Relaxed structures from a DFT study of C at the Σ5 (001) twist grain boundary in bcc Mo

They can include metastable forms and reference structures, such as a clean host or a free molecule. Learned potentials proposed many of the starting structures, and made any amorphous part.

A periodic cell (1 C and 164 Mo atoms), relaxed in r2SCAN with the first 32 atoms held:
165
Lattice="9.9636 0 0 0 9.9636 0 -1.9842 1.9842 26.1971" pbc="T T T"
Mo 8.542 0.077 0
Mo 5.398 1.915 0
Mo 3.56 5.059 0
Mo 0.416 6.897 0
Mo 2.547 2.244 0.391
Mo 6.412 4.729 0.389
Mo 7.529 7.226 0.391
Mo 1.431 9.711 0.389
Mo 3.637 0.346 1.726
Mo 0.344 1.646 1.73
Mo 8.619 5.328 1.726
Mo 5.326 6.629 1.73
Mo 7.367 2.426 1.924
Mo 4.48 3.487 1.946
Mo 1.596 4.55 1.923
Mo 2.384 7.408 1.924
Mo 9.462 8.469 1.946
Mo 6.578 9.532 1.923
Mo 4.986 2.981 24.251
Mo 1.066 5.079 24.274
Mo 3.925 5.868 24.273
Mo 0.004 7.963 24.251
Mo 6.049 10.062 24.274
Mo -1.057 10.85 24.273
Mo 1.845 2.138 24.471
Mo -1.837 3.827 24.467
Mo 6.827 7.12 24.471
Mo 3.145 8.81 24.467
Mo 6.228 4.914 25.808
Mo -1.239 6.03 25.807
Mo 1.246 9.896 25.808
Mo 3.743 11.012 25.807
Mo 8.502 0.502 3.413
Mo 5.469 1.505 3.409
Mo 2.499 2.459 3.4
Mo 9.48 3.493 3.404
Mo 6.496 4.53 3.387
Mo 3.518 5.485 3.41
Mo 0.489 6.487 3.412
Mo 7.48 7.443 3.394
Mo 4.496 8.477 3.407
Mo 1.514 9.512 3.392
Mo 0.523 1.518 4.944
Mo 8.496 5.484 4.937
Mo 5.502 6.502 4.935
Mo 3.515 0.503 4.951
Mo 7.497 2.503 4.977
Mo 4.512 3.502 4.991
Mo 1.527 4.496 4.987
Mo 2.513 7.488 4.982
Mo 9.498 8.484 4.996
Mo 6.508 9.479 4.983
Mo 8.516 0.514 6.544
Mo 5.517 1.516 6.541
Mo 2.533 2.51 6.549
Mo -0.451 3.505 6.539
Mo 6.515 4.51 6.523
Mo 3.525 5.498 6.538
Mo 0.535 6.497 6.55
Mo 7.513 7.493 6.53
Mo 4.52 8.491 6.547
Mo 1.535 9.492 6.54
Mo 0.553 1.512 8.111
Mo 7.532 2.514 8.09
Mo 4.535 3.513 8.124
Mo 1.545 4.516 8.136
Mo 8.523 5.505 8.084
Mo 5.524 6.507 8.075
Mo 2.543 7.506 8.111
Mo -0.437 8.484 8.14
Mo 6.531 9.495 8.119
Mo 3.539 10.491 8.129
Mo 6.545 4.53 9.642
Mo 5.573 1.522 9.658
Mo 2.564 2.555 9.702
Mo -0.411 3.507 9.684
Mo 3.529 5.502 9.661
Mo 0.555 6.505 9.697
Mo 7.533 7.539 9.657
Mo 4.559 8.52 9.705
Mo 1.565 9.514 9.692
Mo 8.546 10.456 9.668
Mo 7.631 2.562 11.148
Mo 5.525 6.5 11.119
Mo 0.592 1.517 11.214
Mo 8.449 5.46 11.151
Mo 2.63 7.572 11.169
Mo 4.67 3.449 11.268
Mo -0.317 8.373 11.334
Mo 6.474 9.564 11.3
Mo 3.586 10.528 11.291
Mo 1.434 4.603 11.36
C 4.566 2.027 12.711
Mo 3.562 5.307 12.692
Mo 7.49 7.644 12.665
Mo 8.615 10.304 12.68
Mo 2.512 2.668 12.819
Mo 1.591 9.758 12.946
Mo -0.518 3.214 12.969
Mo 6.429 4.94 13.09
Mo 4.562 8.008 13.096
Mo 6.593 2.093 13.402
Mo 1.671 6.952 13.478
Mo -0.738 5.889 13.568
Mo 4.292 10.438 13.965
Mo 6.664 9.574 14.533
Mo 4.608 3.216 14.734
Mo -0.319 8.249 14.722
Mo 1.169 4.689 14.794
Mo -0.929 1.135 14.988
Mo 1.856 1.767 15.036
Mo 7.877 3.917 15.031
Mo 4.02 6.037 15.046
Mo 6.862 6.826 15.022
Mo 2.737 8.776 15.137
Mo 6.859 1.93 16.423
Mo -0.047 2.98 16.538
Mo 5.932 4.929 16.53
Mo -1.003 5.946 16.484
Mo 1.86 6.881 16.512
Mo 4.945 8.01 16.477
Mo 2.933 3.945 16.57
Mo 7.955 8.922 16.62
Mo 0.908 9.893 16.607
Mo 3.912 10.94 16.556
Mo 4.933 2.971 18.033
Mo 5.93 9.942 18.043
Mo 1.944 1.95 18.132
Mo 7.917 3.948 18.092
Mo 0.949 4.935 18.063
Mo 3.943 5.965 18.088
Mo 6.918 6.928 18.104
Mo -0.06 7.925 18.072
Mo 2.941 8.922 18.127
Mo -1.049 10.952 18.099
Mo 6.93 1.973 19.633
Mo 4.95 7.95 19.648
Mo -0.04 2.969 19.667
Mo 2.957 3.955 19.667
Mo 5.947 4.953 19.661
Mo -1.036 5.949 19.652
Mo 1.954 6.947 19.652
Mo 7.931 8.943 19.673
Mo 0.967 9.934 19.695
Mo 3.957 10.933 19.671
Mo 4.957 2.97 21.196
Mo 7.955 3.962 21.249
Mo 0.971 4.964 21.212
Mo 3.961 5.955 21.212
Mo -0.027 7.946 21.205
Mo 5.95 9.95 21.204
Mo -1.025 10.938 21.218
Mo 1.96 1.973 21.264
Mo 6.939 6.955 21.255
Mo 2.976 8.944 21.263
Mo 6.961 2.002 22.78
Mo -0.01 2.972 22.798
Mo 2.984 3.952 22.793
Mo 6.006 4.973 22.803
Mo -1.046 5.957 22.804
Mo 1.981 6.981 22.788
Mo 4.974 7.956 22.79
Mo 7.963 8.934 22.792
Mo 1.025 9.954 22.812
Mo 3.938 10.939 22.809

A periodic cell (1 C and 164 Mo atoms), relaxed in r2SCAN with the first 32 atoms held:
165
Lattice="9.9636 0 0 0 9.9636 0 -1.9842 1.9842 26.1971" pbc="T T T"
Mo 8.542 0.077 0
Mo 5.398 1.915 0
Mo 3.56 5.059 0
Mo 0.416 6.897 0
Mo 2.547 2.244 0.391
Mo 6.412 4.729 0.389
Mo 7.529 7.226 0.391
Mo 1.431 9.711 0.389
Mo 3.637 0.346 1.726
Mo 0.344 1.646 1.73
Mo 8.619 5.328 1.726
Mo 5.326 6.629 1.73
Mo 7.367 2.426 1.924
Mo 4.48 3.487 1.946
Mo 1.596 4.55 1.923
Mo 2.384 7.408 1.924
Mo 9.462 8.469 1.946
Mo 6.578 9.532 1.923
Mo 4.986 2.981 24.251
Mo 1.066 5.079 24.274
Mo 3.925 5.868 24.273
Mo 0.004 7.963 24.251
Mo 6.049 10.062 24.274
Mo -1.057 10.85 24.273
Mo 1.845 2.138 24.471
Mo -1.837 3.827 24.467
Mo 6.827 7.12 24.471
Mo 3.145 8.81 24.467
Mo 6.228 4.914 25.808
Mo -1.239 6.03 25.807
Mo 1.246 9.896 25.808
Mo 3.743 11.012 25.807
Mo 8.474 0.488 3.417
Mo 5.443 1.49 3.407
Mo 2.468 2.445 3.394
Mo 9.449 3.478 3.406
Mo 6.467 4.513 3.395
Mo 3.494 5.468 3.41
Mo 0.461 6.471 3.41
Mo 7.452 7.427 3.391
Mo 4.467 8.46 3.402
Mo 1.482 9.498 3.393
Mo 3.462 0.475 4.937
Mo 0.467 1.491 4.946
Mo 8.445 5.454 4.942
Mo 5.452 6.472 4.936
Mo 7.442 2.474 4.99
Mo 4.457 3.471 4.99
Mo 1.469 4.468 4.988
Mo 2.46 7.458 4.976
Mo 9.438 8.453 4.994
Mo 6.455 9.45 4.982
Mo 5.437 1.472 6.541
Mo 2.448 2.47 6.536
Mo 9.427 3.462 6.545
Mo 6.442 4.462 6.543
Mo 3.45 5.454 6.538
Mo 7.438 7.449 6.531
Mo 4.446 8.445 6.528
Mo 1.448 9.449 6.534
Mo 0.456 6.454 6.551
Mo 8.431 10.437 6.556
Mo 0.442 1.475 8.112
Mo 7.421 2.46 8.136
Mo 4.433 3.455 8.121
Mo 1.437 4.466 8.138
Mo 8.418 5.446 8.104
Mo 5.434 6.445 8.077
Mo 2.437 7.447 8.091
Mo -0.546 8.433 8.137
Mo 6.429 9.437 8.122
Mo 3.428 10.437 8.083
Mo 4.419 8.42 9.647
Mo 5.391 1.465 9.657
Mo 2.417 2.493 9.663
Mo -0.564 3.436 9.698
Mo 6.405 4.429 9.7
Mo 3.43 5.41 9.662
Mo 0.445 6.446 9.699
Mo 7.434 7.446 9.658
Mo 1.412 9.442 9.678
Mo 8.4 10.394 9.705
Mo 5.439 6.447 11.12
Mo 2.513 7.488 11.149
Mo 3.334 10.388 11.149
Mo 0.411 1.469 11.214
Mo 8.333 5.375 11.171
Mo 7.379 2.419 11.289
Mo 4.494 3.381 11.3
Mo 1.319 4.575 11.336
Mo 6.296 9.499 11.272
Mo -0.434 8.347 11.358
C 6.396 0.962 12.707
Mo 2.355 2.648 12.679
Mo 3.479 5.303 12.669
Mo 7.404 7.639 12.687
Mo 8.453 10.282 12.818
Mo -0.582 3.182 12.955
Mo 1.521 9.732 12.961
Mo 6.403 4.943 13.099
Mo 4.536 8.009 13.084
Mo 4.371 10.856 13.405
Mo -0.664 6 13.476
Mo 1.744 7.063 13.567
Mo 6.674 2.512 13.964
Mo 4.308 3.369 14.549
Mo 1.327 4.7 14.717
Mo 6.363 9.727 14.723
Mo -0.163 8.261 14.799
Mo -0.855 1.219 15.036
Mo 1.928 1.85 14.986
Mo 4.108 6.124 15.021
Mo 6.949 6.915 15.044
Mo 3.092 9.034 15.031
Mo 8.236 4.175 15.134
Mo 4.104 11.017 16.427
Mo 6.023 4.939 16.479
Mo -0.858 6.068 16.515
Mo 2.005 7.003 16.48
Mo 5.036 8.021 16.527
Mo 1.049 9.969 16.543
Mo 7.051 2.008 16.551
Mo 0.094 3.055 16.603
Mo 3.009 4.027 16.621
Mo 8.033 9.004 16.57
Mo 5.033 3.006 18.037
Mo 6.03 9.977 18.036
Mo 2.05 1.991 18.107
Mo 8.028 4.023 18.125
Mo 1.061 5.024 18.075
Mo 4.05 6.017 18.096
Mo 7.023 6.979 18.095
Mo 0.052 8.014 18.059
Mo 3.049 8.997 18.092
Mo -0.942 10.994 18.123
Mo 2.036 7 19.643
Mo 4.033 10.975 19.641
Mo 7.008 2.016 19.662
Mo 0.039 3.011 19.69
Mo 3.036 3.996 19.674
Mo 6.02 4.994 19.653
Mo -0.955 6.002 19.661
Mo 5.021 7.992 19.657
Mo 8.01 8.985 19.666
Mo 1.046 9.976 19.672
Mo 5.016 3.001 21.196
Mo 1.03 5.002 21.212
Mo 4.019 5.987 21.215
Mo 0.033 7.988 21.203
Mo 3.032 8.975 21.25
Mo 6.008 9.979 21.202
Mo -0.967 10.969 21.225
Mo 2.017 2.003 21.259
Mo 8.01 3.995 21.263
Mo 6.994 6.985 21.251
Mo 6.99 2.017 22.789
Mo 0.019 2.995 22.803
Mo 3.01 3.965 22.79
Mo 6.031 4.992 22.802
Mo -1.018 5.978 22.806
Mo 2.01 6.998 22.786
Mo 5.001 7.976 22.794
Mo 7.988 8.947 22.791
Mo 1.052 9.974 22.809
Mo 3.968 10.956 22.798

A periodic cell (1 C and 164 Mo atoms), relaxed in r2SCAN with the first 32 atoms held:
165
Lattice="9.9636 0 0 0 9.9636 0 -1.9842 1.9842 26.1971" pbc="T T T"
Mo 8.542 0.077 0
Mo 5.398 1.915 0
Mo 3.56 5.059 0
Mo 0.416 6.897 0
Mo 2.547 2.244 0.391
Mo 6.412 4.729 0.389
Mo 7.529 7.226 0.391
Mo 1.431 9.711 0.389
Mo 3.637 0.346 1.726
Mo 0.344 1.646 1.73
Mo 8.619 5.328 1.726
Mo 5.326 6.629 1.73
Mo 7.367 2.426 1.924
Mo 4.48 3.487 1.946
Mo 1.596 4.55 1.923
Mo 2.384 7.408 1.924
Mo 9.462 8.469 1.946
Mo 6.578 9.532 1.923
Mo 4.986 2.981 24.251
Mo 1.066 5.079 24.274
Mo 3.925 5.868 24.273
Mo 0.004 7.963 24.251
Mo 6.049 10.062 24.274
Mo -1.057 10.85 24.273
Mo 1.845 2.138 24.471
Mo -1.837 3.827 24.467
Mo 6.827 7.12 24.471
Mo 3.145 8.81 24.467
Mo 6.228 4.914 25.808
Mo -1.239 6.03 25.807
Mo 1.246 9.896 25.808
Mo 3.743 11.012 25.807
Mo 8.488 0.484 3.417
Mo 5.461 1.486 3.403
Mo 2.485 2.444 3.391
Mo 9.463 3.475 3.405
Mo 6.481 4.509 3.397
Mo 3.509 5.466 3.409
Mo 0.474 6.464 3.406
Mo 7.467 7.421 3.397
Mo 4.484 8.457 3.395
Mo 1.495 9.493 3.383
Mo 3.486 0.465 4.892
Mo 0.491 1.489 4.935
Mo 8.472 5.448 4.947
Mo 5.483 6.46 4.942
Mo 7.476 2.471 4.991
Mo 4.489 3.466 4.992
Mo 1.497 4.463 4.986
Mo 2.487 7.444 4.966
Mo 9.458 8.444 4.997
Mo 6.485 9.445 4.987
Mo 5.502 1.476 6.525
Mo 2.483 2.476 6.531
Mo -0.496 3.459 6.545
Mo 6.483 4.458 6.544
Mo 3.495 5.433 6.542
Mo 0.496 6.442 6.533
Mo 4.503 8.418 6.513
Mo 1.474 9.427 6.494
Mo 7.479 7.446 6.553
Mo 8.471 10.43 6.565
Mo 3.484 10.423 7.895
Mo 0.491 1.46 8.087
Mo 7.48 2.45 8.125
Mo 4.495 3.425 8.149
Mo 1.498 4.433 8.148
Mo 8.469 5.445 8.099
Mo 5.489 6.439 8.09
Mo 2.5 7.414 8.058
Mo -0.5 8.426 8.153
Mo 6.484 9.444 8.156
Mo 0.494 6.436 9.634
Mo 1.53 9.432 9.58
Mo 5.423 1.437 9.698
Mo -0.457 3.442 9.691
Mo 6.481 4.45 9.677
Mo 3.511 5.317 9.663
Mo 7.474 7.503 9.718
Mo 4.48 8.476 9.678
Mo 8.465 10.373 9.735
Mo 2.549 2.36 9.791
C 3.496 10.412 9.959
Mo 5.492 6.436 11.135
Mo 2.624 7.26 11.051
Mo 0.49 1.446 11.184
Mo 7.579 2.552 11.173
Mo 8.398 5.408 11.174
Mo 4.682 3.334 11.433
Mo 1.297 4.62 11.404
Mo -0.113 8.313 11.455
Mo 6.17 9.644 11.488
Mo 2.955 9.73 11.846
Mo 7.484 7.742 12.623
Mo 2.416 2.733 12.693
Mo 3.541 5.201 12.741
Mo 8.437 10.21 12.666
Mo -0.44 3.063 13.112
Mo 6.413 4.988 13.128
Mo 4.768 7.912 13.251
Mo 1.823 7.268 13.441
Mo 4.193 1.039 13.533
Mo 6.733 2.1 13.491
Mo -0.711 5.966 13.476
Mo 1.011 10.212 13.549
Mo 1.156 4.934 14.818
Mo 6.089 9.865 14.835
Mo 4.852 3.207 14.854
Mo -0.131 8.138 14.876
Mo 7.984 4.049 15.043
Mo 4.031 6.131 15.039
Mo 6.95 6.934 15.014
Mo 2.988 9.066 15.012
Mo 1.947 2.049 15.124
Mo -1.013 11.098 15.085
Mo 6.935 2.042 16.518
Mo -0.021 3.069 16.543
Mo 2.989 4.056 16.533
Mo 5.988 5.023 16.521
Mo -0.956 6.032 16.515
Mo 1.959 7.041 16.494
Mo 4.98 8.037 16.525
Mo 7.968 9.009 16.526
Mo 4.02 11.015 16.535
Mo 0.992 10.008 16.598
Mo 1.99 2.033 18.135
Mo 4.972 3.037 18.061
Mo 7.97 4.027 18.113
Mo 1.005 5.033 18.064
Mo 3.987 6.029 18.098
Mo 6.975 7.007 18.102
Mo -0.009 8.013 18.071
Mo 2.99 9.01 18.108
Mo 5.987 10 18.064
Mo -1 11.002 18.121
Mo 6.97 2.025 19.659
Mo 0 3.025 19.668
Mo 2.993 4.017 19.662
Mo 5.985 5.012 19.665
Mo -0.993 6.01 19.665
Mo 1.992 7.01 19.65
Mo 4.984 8.003 19.666
Mo 7.972 8.992 19.658
Mo 1.002 9.991 19.692
Mo 3.987 10.99 19.666
Mo 4.986 3.013 21.206
Mo 0.998 5.008 21.213
Mo 3.987 5.995 21.217
Mo 0.001 7.99 21.209
Mo 5.98 9.988 21.214
Mo -0.997 10.975 21.226
Mo 1.987 2.014 21.267
Mo 7.984 4.002 21.263
Mo 6.967 6.993 21.255
Mo 3.004 8.981 21.264
Mo 6.975 2.02 22.791
Mo 0.004 2.997 22.798
Mo 2.996 3.971 22.792
Mo 6.019 4.994 22.806
Mo -1.032 5.979 22.806
Mo 1.994 7.001 22.787
Mo 4.986 7.978 22.797
Mo 7.977 8.95 22.791
Mo 1.04 9.976 22.814
Mo 3.952 10.962 22.805

A periodic cell (1 C and 163 Mo atoms), relaxed in r2SCAN with the first 32 atoms held:
164
Lattice="9.9636 0 0 0 9.9636 0 -1.9842 1.9842 26.1971" pbc="T T T"
Mo 8.542 0.077 0
Mo 5.398 1.915 0
Mo 3.56 5.059 0
Mo 0.416 6.897 0
Mo 2.547 2.244 0.391
Mo 6.412 4.729 0.389
Mo 7.529 7.226 0.391
Mo 1.431 9.711 0.389
Mo 3.637 0.346 1.726
Mo 0.344 1.646 1.73
Mo 8.619 5.328 1.726
Mo 5.326 6.629 1.73
Mo 7.367 2.426 1.924
Mo 4.48 3.487 1.946
Mo 1.596 4.55 1.923
Mo 2.384 7.408 1.924
Mo 9.462 8.469 1.946
Mo 6.578 9.532 1.923
Mo 4.986 2.981 24.251
Mo 1.066 5.079 24.274
Mo 3.925 5.868 24.273
Mo 0.004 7.963 24.251
Mo 6.049 10.062 24.274
Mo -1.057 10.85 24.273
Mo 1.845 2.138 24.471
Mo -1.837 3.827 24.467
Mo 6.827 7.12 24.471
Mo 3.145 8.81 24.467
Mo 6.228 4.914 25.808
Mo -1.239 6.03 25.807
Mo 1.246 9.896 25.808
Mo 3.743 11.012 25.807
Mo 8.488 0.506 3.425
Mo 5.458 1.509 3.422
Mo 2.484 2.466 3.41
Mo 9.464 3.497 3.417
Mo 6.477 4.534 3.402
Mo 3.506 5.488 3.421
Mo 0.476 6.491 3.416
Mo 7.465 7.449 3.408
Mo 4.484 8.48 3.417
Mo 1.499 9.517 3.402
Mo 3.489 0.511 4.959
Mo 0.495 1.528 4.961
Mo 7.467 2.511 4.999
Mo 4.483 3.508 5.008
Mo 1.501 4.505 5.001
Mo 8.47 5.489 4.951
Mo 5.476 6.507 4.96
Mo 2.487 7.497 4.99
Mo 9.466 8.492 5.009
Mo 6.481 9.49 5.005
Mo 0.493 6.51 6.549
Mo 8.476 0.525 6.575
Mo 5.481 1.528 6.573
Mo 2.497 2.523 6.579
Mo -0.494 3.514 6.56
Mo 6.474 4.519 6.556
Mo 3.493 5.511 6.565
Mo 7.472 7.507 6.565
Mo 4.489 8.505 6.558
Mo 1.495 9.505 6.553
Mo 0.505 1.545 8.148
Mo 7.477 2.53 8.132
Mo 8.462 5.516 8.108
Mo 5.479 6.515 8.135
Mo 2.497 7.525 8.107
Mo 3.488 10.516 8.127
Mo 4.49 3.522 8.166
Mo 1.501 4.535 8.154
Mo -0.493 8.511 8.162
Mo 6.477 9.511 8.172
Mo 5.501 1.546 9.713
Mo -0.464 3.516 9.709
Mo 6.458 4.537 9.706
Mo 3.485 5.528 9.71
Mo 0.484 6.53 9.651
Mo 7.448 7.544 9.719
Mo 4.509 8.51 9.706
Mo 1.486 9.548 9.695
Mo 8.498 10.472 9.73
Mo 2.509 2.615 9.781
Mo 8.398 5.462 11.15
Mo 7.597 2.582 11.192
Mo 2.556 7.6 11.152
Mo 3.401 10.506 11.178
Mo 0.605 1.602 11.3
Mo 5.386 6.481 11.285
Mo 4.609 3.479 11.365
Mo 1.371 4.791 11.385
Mo -0.34 8.333 11.359
Mo 6.36 9.647 11.383
Mo 7.399 7.706 12.694
Mo 8.603 10.216 12.693
Mo 4.443 8.264 12.953
Mo -0.482 3.211 13.065
Mo 6.551 4.761 13.052
Mo 1.53 9.767 13.058
Mo 2.609 3.556 13.154
C 4.488 4.497 13.216
Mo 1.879 6.78 13.377
Mo 6.796 1.917 13.476
Mo -0.765 5.97 13.476
Mo 4.215 10.908 13.479
Mo 4.048 5.842 14.693
Mo -0.055 8.039 14.806
Mo 6.107 9.754 14.813
Mo 1.929 1.851 14.898
Mo 4.931 3.024 14.863
Mo 1.029 4.858 14.932
Mo 6.886 6.828 14.992
Mo 2.99 8.866 15.015
Mo -0.919 10.988 15.032
Mo 7.969 3.93 15.066
Mo 2.969 3.912 16.444
Mo 6.943 1.921 16.51
Mo -0.001 2.947 16.505
Mo 5.964 4.919 16.497
Mo -0.977 5.949 16.508
Mo 1.973 6.897 16.485
Mo 4.966 7.906 16.451
Mo 7.98 8.911 16.482
Mo 1.014 9.893 16.48
Mo 4.004 10.896 16.485
Mo 4.971 2.938 18.028
Mo 3.982 5.922 18.007
Mo -0.004 7.927 18.028
Mo 5.987 9.906 18.03
Mo 1.995 1.935 18.057
Mo 7.968 3.939 18.105
Mo 1.002 4.934 18.059
Mo 6.971 6.923 18.069
Mo 2.995 8.911 18.072
Mo -0.99 10.909 18.08
Mo 6.97 1.954 19.638
Mo 0.004 2.95 19.644
Mo 2.993 3.941 19.62
Mo 5.977 4.942 19.638
Mo -0.998 5.944 19.649
Mo 1.995 6.935 19.626
Mo 4.981 7.931 19.623
Mo 7.972 8.927 19.631
Mo 1.005 9.919 19.637
Mo 3.987 10.918 19.635
Mo 1.987 1.967 21.236
Mo 4.984 2.956 21.188
Mo 7.984 3.954 21.247
Mo 0.999 4.957 21.202
Mo 3.986 5.943 21.183
Mo 6.966 6.949 21.241
Mo 0.005 7.941 21.184
Mo 3.004 8.935 21.239
Mo 5.979 9.935 21.19
Mo -0.994 10.924 21.206
Mo 6.973 1.995 22.775
Mo 0.005 2.971 22.786
Mo 2.997 3.948 22.774
Mo 6.018 4.969 22.794
Mo -1.03 5.953 22.796
Mo 1.994 6.976 22.773
Mo 4.984 7.951 22.777
Mo 7.977 8.928 22.779
Mo 1.039 9.949 22.792
Mo 3.953 10.936 22.792

A slab (1 C and 164 Mo atoms), relaxed in r2SCAN with the first 32 atoms held:
165
Lattice="9.9636 0 0 0 9.9636 0 0 0 38.3" pbc="T T F"
Mo 6.091 0.108 15.738
Mo 8.925 0.887 15.743
Mo 5.013 2.987 15.703
Mo 1.109 5.09 15.738
Mo 3.943 5.869 15.743
Mo 0.031 7.969 15.703
Mo 1.841 2.189 15.95
Mo 8.189 3.787 15.952
Mo 6.823 7.171 15.95
Mo 3.207 8.769 15.952
Mo 3.747 1.057 17.239
Mo 6.282 4.921 17.241
Mo 8.729 6.039 17.239
Mo 1.3 9.903 17.241
Mo 6.525 2.136 17.725
Mo 3.495 3.86 17.706
Mo 1.543 7.118 17.725
Mo 8.477 8.842 17.706
Mo 9.441 1.721 18.032
Mo 0.591 4.265 18.031
Mo 4.458 6.703 18.032
Mo 5.572 9.247 18.031
Mo 1.653 2.368 19.405
Mo 8.374 3.621 19.4
Mo 6.635 7.35 19.405
Mo 3.392 8.603 19.4
Mo 7.506 0.505 19.589
Mo 4.61 1.551 19.585
Mo 5.417 4.436 19.588
Mo 2.524 5.487 19.589
Mo 9.592 6.533 19.585
Mo 0.435 9.418 19.588
C 4.019 0.997 5.895
Mo 5.836 0.033 6.474
Mo 8.926 0.989 6.545
Mo 2.189 1.957 6.482
Mo 4.936 2.841 6.475
Mo 8.046 3.947 6.545
Mo 0.869 4.988 6.521
Mo 4.14 5.88 6.529
Mo 6.942 7.134 6.52
Mo 0.262 7.874 6.501
Mo 3.011 9.146 6.472
Mo 1.024 0.004 7.904
Mo 7.008 1.98 7.91
Mo 0.023 2.983 7.915
Mo 3.043 3.986 7.903
Mo 6.031 4.987 7.915
Mo 8.993 5.981 7.907
Mo 2.051 6.95 7.916
Mo 5.016 7.971 7.909
Mo 8.012 8.968 7.906
Mo 4.013 0.997 8.101
Mo 5.038 3.012 9.549
Mo 1.031 4.987 9.531
Mo 4.034 5.967 9.547
Mo 0.035 7.967 9.518
Mo 9.005 0.987 9.552
Mo 2.002 2.012 9.565
Mo 8.015 3.982 9.56
Mo 7.014 6.975 9.553
Mo 3.006 8.941 9.562
Mo 6.032 9.951 9.553
Mo 4.011 0.997 11.136
Mo 7.012 1.994 11.093
Mo 0.031 2.985 11.09
Mo 3.026 3.983 11.089
Mo 6.022 4.986 11.1
Mo 8.999 5.981 11.093
Mo 2.031 6.966 11.088
Mo 5.018 7.965 11.088
Mo 8.015 8.964 11.089
Mo 1.033 9.958 11.098
Mo 6.015 0.009 12.675
Mo 9.003 0.987 12.679
Mo 2.016 1.994 12.724
Mo 5.016 2.993 12.667
Mo 8.018 3.98 12.723
Mo 1.029 4.992 12.668
Mo 4.025 5.966 12.676
Mo 6.998 6.978 12.718
Mo 0.034 7.97 12.657
Mo 3.035 8.959 12.722
Mo 7.006 2.012 14.226
Mo 0.034 2.988 14.221
Mo 3.025 3.965 14.225
Mo 2.025 6.992 14.228
Mo 5.016 7.972 14.217
Mo 8.009 8.945 14.228
Mo 1.073 0.004 14.254
Mo 3.976 0.987 14.267
Mo 6.053 4.991 14.259
Mo 8.963 5.97 14.253
Mo 2.523 0.504 21.051
Mo 9.501 1.536 21.055
Mo 6.526 2.494 21.066
Mo 3.5 3.496 21.064
Mo 0.528 4.455 21.054
Mo 7.504 5.486 21.051
Mo 4.519 6.518 21.054
Mo 1.544 7.476 21.066
Mo 8.481 8.478 21.064
Mo 5.51 9.437 21.055
Mo 1.528 2.488 22.621
Mo 8.499 3.503 22.622
Mo 6.51 7.47 22.621
Mo 3.518 8.484 22.622
Mo 7.503 0.505 22.658
Mo 4.517 1.502 22.658
Mo 5.509 4.49 22.658
Mo 2.522 5.487 22.658
Mo 9.499 6.483 22.658
Mo 0.527 9.472 22.658
Mo 2.521 0.503 24.197
Mo 9.496 1.506 24.197
Mo 6.511 2.498 24.196
Mo 3.518 3.491 24.203
Mo 0.531 4.49 24.196
Mo 7.503 5.485 24.197
Mo 4.514 6.488 24.197
Mo 1.53 7.48 24.196
Mo 8.499 8.473 24.203
Mo 5.513 9.472 24.196
Mo 7.502 0.508 25.804
Mo 4.522 1.503 25.803
Mo 1.528 2.497 25.782
Mo 8.497 3.492 25.796
Mo 5.511 4.489 25.803
Mo 2.52 5.49 25.804
Mo 9.504 6.485 25.803
Mo 6.51 7.479 25.782
Mo 3.515 8.474 25.796
Mo 0.53 9.47 25.803
Mo 2.522 0.495 27.345
Mo 9.487 1.502 27.342
Mo 6.509 2.498 27.317
Mo 3.529 3.493 27.345
Mo 0.53 4.501 27.341
Mo 7.503 5.477 27.345
Mo 4.505 6.484 27.342
Mo 1.527 7.48 27.317
Mo 8.511 8.475 27.345
Mo 5.512 9.483 27.341
Mo 1.526 2.497 28.9
Mo 6.508 7.478 28.9
Mo 7.484 0.514 28.982
Mo 4.525 1.522 28.984
Mo 8.492 3.476 28.983
Mo 5.531 4.481 28.982
Mo 2.502 5.496 28.982
Mo 9.507 6.504 28.984
Mo 3.511 8.457 28.983
Mo 0.55 9.463 28.982
Mo 6.509 2.5 30.324
Mo 1.529 7.481 30.324
Mo 2.536 0.635 30.422
Mo 9.626 1.488 30.421
Mo 3.388 3.509 30.424
Mo 0.516 4.362 30.42
Mo 7.517 5.618 30.422
Mo 4.644 6.47 30.421
Mo 8.37 8.491 30.424
Mo 5.497 9.344 30.42
Mo 1.526 2.5 31.806
Mo 6.507 7.482 31.806
